Relaxed structures: Fm-3m TaN(100) on P63/mmc Pm(0001)

6 cells of TaN(100) on 5 of Pm(0001), with [01-1] along [1-100]; the film is strained by +2.2% and −1.7% in the plane and +0.2% along its normal. The learned potential PET-MAD placed the film on the substrate, for up to three pairs of terminations. DFT then relaxed up to 6 Å on each side of the interface, with the rest of the substrate held and the rest of the film rigid, and the same atoms of each slab alone.

The interface (36 N, 20 Pm and 36 Ta atoms), relaxed in r2SCAN+rVV10:
92
Lattice="0 6.3401 0 -9.1512 -3.1701 0 0 0 36" pbc="T T F"
Pm -9.136 -1.063 6.57
Pm -5.476 -1.063 6.57
Pm -7.306 2.107 6.57
Pm -3.645 2.107 6.57
Pm -1.815 5.277 6.57
Pm -7.302 -0.009 9.427
Pm -3.641 -0.009 9.427
Pm -9.132 3.161 9.427
Pm -5.472 3.161 9.427
Pm -1.811 3.161 9.427
Pm -7.304 2.11 12.287
Pm -3.672 2.101 12.277
Pm -5.485 -1.138 12.419
Pm -0.055 2.131 12.37
Pm -1.76 5.281 12.358
Pm -5.463 0.973 15.277
Pm -2.089 0.856 15.401
Pm -8.822 0.924 15.49
Pm -3.259 4.028 15.513
Pm -7.754 -2.24 15.652
N -5.437 0.94 17.706
N -2.356 0.843 17.853
N -5.42 4.09 17.889
N -2.513 4.067 17.905
N -8.507 0.966 17.965
N -8.428 -2.261 18.059
Ta -4.024 -0.633 18.113
Ta -3.872 2.338 18.105
Ta -0.914 2.505 18.143
Ta -0.948 5.6 18.126
Ta -6.922 -0.516 18.155
Ta -6.833 2.484 18.163
Ta -5.43 0.903 20.107
Ta -2.366 0.907 20.113
Ta -5.509 4 20.149
Ta -2.307 4.041 20.121
Ta -8.384 -2.359 20.179
Ta -8.607 0.817 20.162
N -3.893 -0.72 20.31
N -0.84 5.699 20.34
N -6.981 -0.688 20.359
N -7.013 2.357 20.375
N -0.829 2.363 20.372
N -3.897 2.513 20.351
N -5.432 0.94 22.303
N -2.395 0.942 22.325
N -2.387 4.115 22.33
N -8.482 -2.228 22.376
N -8.499 0.949 22.352
N -5.439 4.11 22.351
Ta -6.962 -0.612 22.623
Ta -3.921 -0.624 22.615
Ta -6.957 2.535 22.623
Ta -3.905 2.546 22.623
Ta -0.865 2.545 22.624
Ta -0.878 5.725 22.629
Ta -8.487 -2.637 24.588
Ta -8.487 0.533 24.588
Ta -5.437 0.533 24.588
Ta -2.387 0.533 24.588
Ta -5.437 3.703 24.588
Ta -2.387 3.703 24.588
N -6.961 -1.059 24.785
N -3.911 -1.059 24.785
N -6.961 2.111 24.785
N -3.911 2.111 24.785
N -0.861 2.111 24.785
N -0.861 5.281 24.785
N -8.485 -2.555 26.794
N -8.485 0.615 26.794
N -5.434 0.615 26.794
N -2.384 0.615 26.794
N -5.434 3.785 26.794
N -2.384 3.785 26.794
Ta -6.959 -0.979 27.04
Ta -3.909 -0.979 27.04
Ta -6.959 2.191 27.04
Ta -3.909 2.191 27.04
Ta -0.859 2.191 27.04
Ta -0.859 5.361 27.04
Ta -8.484 -2.687 28.963
Ta -8.484 0.483 28.963
Ta -5.434 0.484 28.963
Ta -2.383 0.483 28.963
Ta -5.434 3.654 28.963
Ta -2.383 3.654 28.963
N -6.958 -1.097 29.319
N -3.908 -1.097 29.319
N -6.958 2.073 29.319
N -3.908 2.073 29.319
N -0.857 2.073 29.319
N -0.857 5.243 29.319

The strained slab of Fm-3m TaN(100) alone (36 N and 36 Ta atoms), relaxed in r2SCAN+rVV10:
72
Lattice="0 6.3401 0 -9.1512 -3.1701 0 0 0 25.6" pbc="T T F"
N -8.849 -2.221 7.093
N -8.808 0.947 7.088
N -5.798 0.95 7.094
N -2.707 0.947 7.088
N -5.758 4.117 7.087
N -2.748 4.119 7.094
Ta -7.304 -0.66 7.46
Ta -4.252 -0.623 7.47
Ta -7.302 2.548 7.469
Ta -4.254 2.51 7.46
Ta -1.201 2.547 7.47
Ta -1.203 5.68 7.46
Ta -8.694 -2.31 9.404
Ta -8.946 0.865 9.405
Ta -5.643 0.86 9.405
Ta -2.845 0.865 9.405
Ta -5.895 4.035 9.405
Ta -2.592 4.03 9.405
N -4.243 -0.852 9.572
N -7.295 -0.591 9.568
N -7.294 2.318 9.572
N -1.193 2.318 9.572
N -4.244 2.579 9.568
N -1.194 5.75 9.568
N -8.816 -2.215 11.585
N -8.827 0.951 11.585
N -5.766 0.955 11.585
N -2.726 0.951 11.585
N -5.777 4.121 11.584
N -2.716 4.125 11.585
Ta -7.298 -0.613 11.846
Ta -4.247 -0.629 11.83
Ta -7.298 2.541 11.83
Ta -1.197 2.541 11.83
Ta -4.247 2.557 11.846
Ta -1.197 5.727 11.846
Ta -8.809 -2.634 13.808
Ta -8.809 0.536 13.808
Ta -5.759 0.536 13.808
Ta -2.709 0.536 13.808
Ta -5.759 3.707 13.808
Ta -2.709 3.707 13.808
N -7.283 -1.056 14.005
N -4.233 -1.056 14.005
N -7.283 2.114 14.005
N -4.233 2.114 14.005
N -1.183 2.114 14.005
N -1.183 5.284 14.005
N -8.807 -2.551 16.014
N -8.807 0.619 16.014
N -5.756 0.619 16.014
N -2.706 0.619 16.014
N -5.756 3.789 16.014
N -2.706 3.789 16.014
Ta -7.281 -0.975 16.26
Ta -4.231 -0.975 16.26
Ta -7.281 2.195 16.26
Ta -4.231 2.195 16.26
Ta -1.181 2.195 16.26
Ta -1.181 5.365 16.26
Ta -8.806 -2.683 18.183
Ta -8.806 0.487 18.183
Ta -5.756 0.487 18.183
Ta -2.705 0.487 18.183
Ta -5.756 3.657 18.183
Ta -2.705 3.657 18.183
N -7.28 -1.093 18.539
N -4.23 -1.093 18.539
N -7.28 2.077 18.539
N -4.23 2.077 18.539
N -1.179 2.077 18.539
N -1.179 5.247 18.539
